Relaxed point defects in As4Se3 (Pnma)

Each is one defect in a periodic cell, named by the atoms that it adds and removes. Nearby atoms may have rearranged, and its site needn't be the most stable one. Unless it was free, the lattice is the bulk crystal's, which may come from another functional.

As in place of one Se atom (As33Se23, atomic moments summing to 0.5 μB), relaxed in r2SCAN+rVV10:
56
Lattice="-9.4779 -7.9801 0 9.4779 -7.9801 0 0 -7.9801 10.499" pbc="T T T"
As 3.157 -10.063 0.706
As -6.322 -9.89 0.705
Se -3.166 -7.792 0.808
Se -3.178 -4.188 0.807
Se -3.132 -12.156 0.897
Se 6.352 -7.793 0.9
As 0.187 -5.981 0.925
As 0.235 -13.962 0.978
Se 0.816 -9.948 1.166
Se 0.815 -2.022 1.165
As -1.444 -7.231 2.321
As -1.452 -4.739 2.32
As -1.382 -15.211 2.395
As -1.385 -12.714 2.392
As -6.108 -12.724 2.86
As 3.378 -7.242 2.866
As 3.335 -15.205 2.969
As 3.328 -12.731 2.969
Se -3.869 -9.974 4.006
Se 5.61 -9.983 4.003
As -4.503 -13.965 4.294
Se -7.876 -12.176 4.326
Se 1.613 -7.791 4.334
Se 1.504 -15.771 4.375
As 4.913 -13.965 4.422
Se 1.493 -12.177 4.374
As -1.54 -17.959 4.58
As -1.541 -9.973 4.578
As 1.447 -13.974 5.944
As 1.612 -5.99 5.909
Se 7.917 -11.858 6.059
As 4.518 -10.102 6.09
As -4.96 -9.856 6.095
Se -1.564 -8.093 6.056
Se -1.622 -16.248 6.25
Se -1.62 -11.682 6.25
Se -5.523 -13.962 6.421
As 3.833 -13.966 6.563
As 6.11 -16.52 7.509
As 6.11 -11.412 7.508
As -3.419 -16.899 7.636
As -3.415 -11.034 7.64
As 1.375 -19.228 8.133
As 1.487 -16.734 8.118
As 1.485 -11.197 8.119
As 1.37 -8.704 8.133
Se -0.774 -21.944 9.343
Se -0.797 -13.965 9.281
As -0.193 -17.899 9.533
As -0.196 -10.032 9.533
Se 3.079 -19.855 9.644
Se 3.256 -16.252 9.61
Se -6.401 -16.059 9.642
Se 3.256 -11.68 9.608
As -3.14 -13.97 9.729
As 6.36 -13.966 9.83
